Relaxed surfaces of Hf2CuGe2 (C2/m)

Miller indices refer to the conventional cell with roughly a = 10.2 Å, b = 3.9 Å, c = 9.7 Å, beta = 116.8°. A slab's termination, or an adsorbate's site, needn't be the most stable one. Unless it was free, the lattice is the bulk crystal's, which may come from another functional.

A (001) slab (2 Cu, 4 Ge and 4 Hf atoms), relaxed in r2SCAN:
10
Lattice="3.8452 0 0 1.9226 5.0454 0 0 0 22.5165" pbc="T T F"
Ge 1.923 1.078 7.561
Cu 3.845 2.146 8.376
Hf 1.923 4.346 8.452
Ge 3.845 3.649 10.235
Hf 1.923 1.365 10.405
Hf 1.923 4.339 12.111
Ge 3.845 2.055 12.281
Hf 1.923 1.358 14.064
Cu 3.845 3.559 14.14
Ge 1.923 4.626 14.956

A (001) slab with H added as an adsorbate (4 Cu, 8 Ge, 1 H and 8 Hf atoms), relaxed in r2SCAN with the first 10 atoms held:
21
Lattice="1.9226 5.0454 0 -5.7678 5.0454 0 0 0 22.5165" pbc="T T F"
Ge -3.845 6.124 6.311
Ge 0 6.124 6.311
Cu 0 2.146 7.126
Cu -1.923 7.191 7.126
Hf -1.923 4.346 7.202
Hf -3.845 9.391 7.202
Ge -3.845 3.649 8.985
Ge 0 3.649 8.985
Hf -3.845 6.41 9.155
Hf 0 6.41 9.155
Hf -1.924 4.354 10.872
Hf -3.849 9.358 10.896
Ge -1.921 7.13 10.96
Ge 0.002 2.028 11.077
Hf -3.706 6.343 12.808
Cu 0.076 3.572 12.879
Hf -0.138 6.487 12.876
Cu -3.945 3.558 12.98
Ge -1.897 4.443 13.712
Ge -3.885 9.899 13.682
H -2 7.169 13.784

A (001) slab with H added as an adsorbate (4 Cu, 8 Ge, 1 H and 8 Hf atoms), relaxed in r2SCAN with the first 10 atoms held:
21
Lattice="1.9226 5.0454 0 -5.7678 5.0454 0 0 0 22.5165" pbc="T T F"
Ge -3.845 6.124 6.311
Ge 0 6.124 6.311
Cu 0 2.146 7.126
Cu -1.923 7.191 7.126
Hf -1.923 4.346 7.202
Hf -3.845 9.391 7.202
Ge -3.845 3.649 8.985
Ge 0 3.649 8.985
Hf -3.845 6.41 9.155
Hf 0 6.41 9.155
Hf -1.931 4.307 10.85
Hf -3.847 9.309 10.928
Ge -1.919 7.064 11.031
Ge -0.007 1.985 11.062
Cu 0.001 3.612 12.818
Hf -3.802 6.392 12.812
Cu -3.862 3.578 12.851
Hf -0.039 6.438 12.85
Ge -1.932 4.568 13.749
Ge -3.849 9.713 13.851
H -3.875 9 15.22
